Relaxed structures from a DFT study of O3 adsorbed on bare Al(111)

They can include metastable forms and reference structures, such as a clean host or a free molecule. Learned potentials proposed many of the starting structures, and made any amorphous part.

The free adsorbate (O3), relaxed in r2SCAN+rVV10:
3
O3
O 1.08 -0.208 0.02
O -0.002 0.429 -0.035
O -1.077 -0.221 0.015

A slab (Al64O3), relaxed in rev-vdW-DF2 with the first 32 atoms held:
67
Lattice="11.4311 0 0 -5.7155 9.8996 0 0 0 24.3192" pbc="T T F"
Al 0 1.65 5.066
Al 2.857 1.65 5.066
Al 5.716 1.65 5.066
Al 8.573 1.65 5.066
Al -1.429 4.125 5.066
Al 1.429 4.125 5.066
Al 4.286 4.125 5.066
Al 7.145 4.125 5.066
Al -2.857 6.6 5.066
Al 0 6.6 5.066
Al 2.857 6.6 5.066
Al 5.716 6.6 5.066
Al -4.286 9.075 5.066
Al -1.429 9.075 5.066
Al 1.429 9.075 5.066
Al 4.286 9.075 5.066
Al 1.429 0.825 7.4
Al 4.286 0.825 7.4
Al 7.145 0.825 7.4
Al 10.002 0.825 7.4
Al 0 3.3 7.4
Al 2.858 3.3 7.4
Al 5.716 3.3 7.4
Al 8.573 3.3 7.4
Al -1.429 5.775 7.4
Al 1.429 5.775 7.4
Al 4.286 5.775 7.4
Al 7.145 5.775 7.4
Al -2.857 8.249 7.4
Al 0 8.249 7.4
Al 2.858 8.249 7.4
Al 5.716 8.249 7.4
Al 8.572 -0.001 9.727
Al 1.452 2.433 9.714
Al 4.298 2.437 9.698
Al 7.149 2.442 9.688
Al -1.414 2.453 9.708
Al 0.006 4.941 9.739
Al 2.878 4.924 9.726
Al 5.714 4.937 9.703
Al -2.849 4.956 9.705
Al -4.282 7.424 9.719
Al -1.427 7.42 9.74
Al -5.704 9.889 9.734
Al -2.869 9.882 9.727
Al -0.005 9.886 9.713
Al 1.429 7.407 9.755
Al 4.266 7.415 9.758
Al 7.154 4.079 11.942
Al 1.461 4.092 12.027
Al -1.455 9.108 12.028
Al 2.88 1.646 12.11
Al 5.725 1.629 12.065
Al 8.61 1.65 12.096
Al 0.049 1.663 12.132
Al -1.417 4.056 12.051
Al 4.326 4.087 12.067
Al -2.905 6.606 12.114
Al 5.802 6.639 12.104
Al -4.278 9.083 12.121
Al 1.438 9.146 12.059
Al 4.327 9.14 12.065
Al 0.001 6.726 12.209
Al 2.897 6.758 12.229
O -1.422 5.741 12.828
O 1.457 5.778 12.819
O 4.332 5.781 12.836

A slab (Al64O3), relaxed in vdW-DF2 with the first 32 atoms held:
67
Lattice="11.5698 0 0 -5.7849 10.0198 0 0 0 24.6144" pbc="T T F"
Al 0 1.67 5.128
Al 2.892 1.67 5.128
Al 5.785 1.67 5.128
Al 8.678 1.67 5.128
Al -1.446 4.175 5.128
Al 1.446 4.175 5.128
Al 4.338 4.175 5.128
Al 7.231 4.175 5.128
Al -2.892 6.68 5.128
Al 0 6.68 5.128
Al 2.892 6.68 5.128
Al 5.785 6.68 5.128
Al -4.338 9.185 5.128
Al -1.446 9.185 5.128
Al 1.446 9.185 5.128
Al 4.338 9.185 5.128
Al 1.446 0.835 7.49
Al 4.338 0.835 7.49
Al 7.231 0.835 7.49
Al 10.124 0.835 7.49
Al 0 3.34 7.49
Al 2.892 3.34 7.49
Al 5.785 3.34 7.49
Al 8.678 3.34 7.49
Al -1.446 5.845 7.49
Al 1.446 5.845 7.49
Al 4.338 5.845 7.49
Al 7.231 5.845 7.49
Al -2.892 8.349 7.49
Al 0 8.349 7.49
Al 2.892 8.349 7.49
Al 5.785 8.349 7.49
Al 1.482 2.432 9.843
Al 4.357 2.448 9.811
Al -1.419 2.473 9.837
Al 7.245 2.472 9.807
Al -2.877 5.019 9.818
Al 0.025 4.984 9.833
Al 2.924 4.955 9.816
Al 5.786 4.994 9.816
Al 7.228 7.515 9.831
Al -2.902 9.987 9.841
Al 0.004 10.009 9.836
Al 8.684 0.01 9.87
Al -1.436 7.51 9.851
Al 1.439 7.505 9.886
Al 4.286 7.508 9.892
Al -5.771 9.996 9.862
Al 7.261 4.127 12.076
Al 5.793 1.666 12.222
Al -1.362 4.097 12.207
Al 1.522 4.177 12.174
Al 4.38 4.151 12.218
Al -1.485 9.226 12.169
Al 1.467 9.323 12.243
Al 4.42 9.297 12.249
Al 0.106 1.695 12.343
Al 2.931 1.658 12.282
Al 8.761 1.704 12.285
Al -2.93 6.679 12.267
Al 5.919 6.729 12.255
Al -4.318 9.176 12.285
Al 0.023 6.907 12.441
Al 2.974 6.961 12.498
O -1.395 5.824 12.924
O 1.509 5.912 12.921
O 4.407 5.886 12.95

The free adsorbate (O3), relaxed in rev-vdW-DF2:
3
O3
O 1.093 -0.211 0.02
O -0.002 0.435 -0.036
O -1.091 -0.224 0.015

The free adsorbate (O3), relaxed in vdW-DF2:
3
O3
O 1.112 -0.216 0.021
O -0.002 0.444 -0.037
O -1.11 -0.228 0.016

A slab (Al64O3), relaxed in rev-vdW-DF2 with the first 32 atoms held:
67
Lattice="11.4311 0 0 -5.7155 9.8996 0 0 0 24.3192" pbc="T T F"
Al 0 1.65 5.066
Al 2.857 1.65 5.066
Al 5.716 1.65 5.066
Al 8.573 1.65 5.066
Al -1.429 4.125 5.066
Al 1.429 4.125 5.066
Al 4.286 4.125 5.066
Al 7.145 4.125 5.066
Al -2.857 6.6 5.066
Al 0 6.6 5.066
Al 2.857 6.6 5.066
Al 5.716 6.6 5.066
Al -4.286 9.075 5.066
Al -1.429 9.075 5.066
Al 1.429 9.075 5.066
Al 4.286 9.075 5.066
Al 1.429 0.825 7.4
Al 4.286 0.825 7.4
Al 7.145 0.825 7.4
Al 10.002 0.825 7.4
Al 0 3.3 7.4
Al 2.858 3.3 7.4
Al 5.716 3.3 7.4
Al 8.573 3.3 7.4
Al -1.429 5.775 7.4
Al 1.429 5.775 7.4
Al 4.286 5.775 7.4
Al 7.145 5.775 7.4
Al -2.857 8.249 7.4
Al 0 8.249 7.4
Al 2.858 8.249 7.4
Al 5.716 8.249 7.4
Al 2.848 0.005 9.704
Al -1.38 2.465 9.741
Al 1.447 2.464 9.699
Al 4.278 2.481 9.704
Al 7.155 2.485 9.741
Al -2.857 4.949 9.723
Al 0.034 4.912 9.742
Al 2.868 4.952 9.721
Al 5.7 4.963 9.728
Al -1.432 7.41 9.741
Al 1.453 7.416 9.739
Al 4.283 7.427 9.737
Al 7.125 7.432 9.729
Al 0.011 9.893 9.726
Al 2.878 9.883 9.738
Al 5.718 9.889 9.721
Al 5.708 1.611 12.041
Al 4.271 4.104 12.029
Al -4.276 9.098 12.029
Al -1.399 9.101 12.041
Al 0.067 1.581 12.066
Al 2.893 1.63 12.06
Al 8.614 1.552 12.108
Al 1.522 4.101 12.066
Al 0.104 6.613 12.108
Al 2.889 6.601 12.139
Al 5.686 6.617 12.101
Al 1.471 9.05 12.131
Al 4.301 9.046 12.139
Al -1.247 4.019 12.234
Al 7.062 4.035 12.176
Al -2.821 6.716 12.176
O 8.61 3.271 12.81
O -1.386 5.757 12.809
O 7.176 5.756 12.798

A slab (Al64O3), relaxed in vdW-DF2 with the first 32 atoms held:
67
Lattice="11.5698 0 0 -5.7849 10.0198 0 0 0 24.6144" pbc="T T F"
Al 0 1.67 5.128
Al 2.892 1.67 5.128
Al 5.785 1.67 5.128
Al 8.678 1.67 5.128
Al -1.446 4.175 5.128
Al 1.446 4.175 5.128
Al 4.338 4.175 5.128
Al 7.231 4.175 5.128
Al -2.892 6.68 5.128
Al 0 6.68 5.128
Al 2.892 6.68 5.128
Al 5.785 6.68 5.128
Al -4.338 9.185 5.128
Al -1.446 9.185 5.128
Al 1.446 9.185 5.128
Al 4.338 9.185 5.128
Al 1.446 0.835 7.49
Al 4.338 0.835 7.49
Al 7.231 0.835 7.49
Al 10.124 0.835 7.49
Al 0 3.34 7.49
Al 2.892 3.34 7.49
Al 5.785 3.34 7.49
Al 8.678 3.34 7.49
Al -1.446 5.845 7.49
Al 1.446 5.845 7.49
Al 4.338 5.845 7.49
Al 7.231 5.845 7.49
Al -2.892 8.349 7.49
Al 0 8.349 7.49
Al 2.892 8.349 7.49
Al 5.785 8.349 7.49
Al 1.487 2.482 9.816
Al 4.344 2.507 9.834
Al 2.909 5.009 9.833
Al 5.763 5.028 9.84
Al 8.673 5.013 9.779
Al 7.205 7.524 9.84
Al -5.776 10.006 9.833
Al -2.892 10.014 9.834
Al -1.374 2.499 9.872
Al 7.248 2.532 9.882
Al 0.041 4.95 9.872
Al -1.462 7.487 9.883
Al 1.468 7.506 9.864
Al 4.325 7.523 9.852
Al 0.017 10.01 9.861
Al 2.911 10.005 9.864
Al 0.098 1.553 12.226
Al 2.956 1.633 12.228
Al 5.798 1.613 12.226
Al 1.596 4.149 12.226
Al 4.35 4.158 12.178
Al 5.782 6.681 12.232
Al -4.318 9.183 12.179
Al -1.391 9.202 12.227
Al 8.749 1.532 12.27
Al 0.155 6.686 12.27
Al 2.95 6.686 12.315
Al 4.362 9.131 12.315
Al 1.501 9.153 12.335
Al 7.151 4.03 12.409
Al -2.808 6.822 12.409
Al -1.161 4.01 12.54
O 8.759 3.29 12.946
O -1.362 5.798 12.945
O 7.311 5.799 12.894
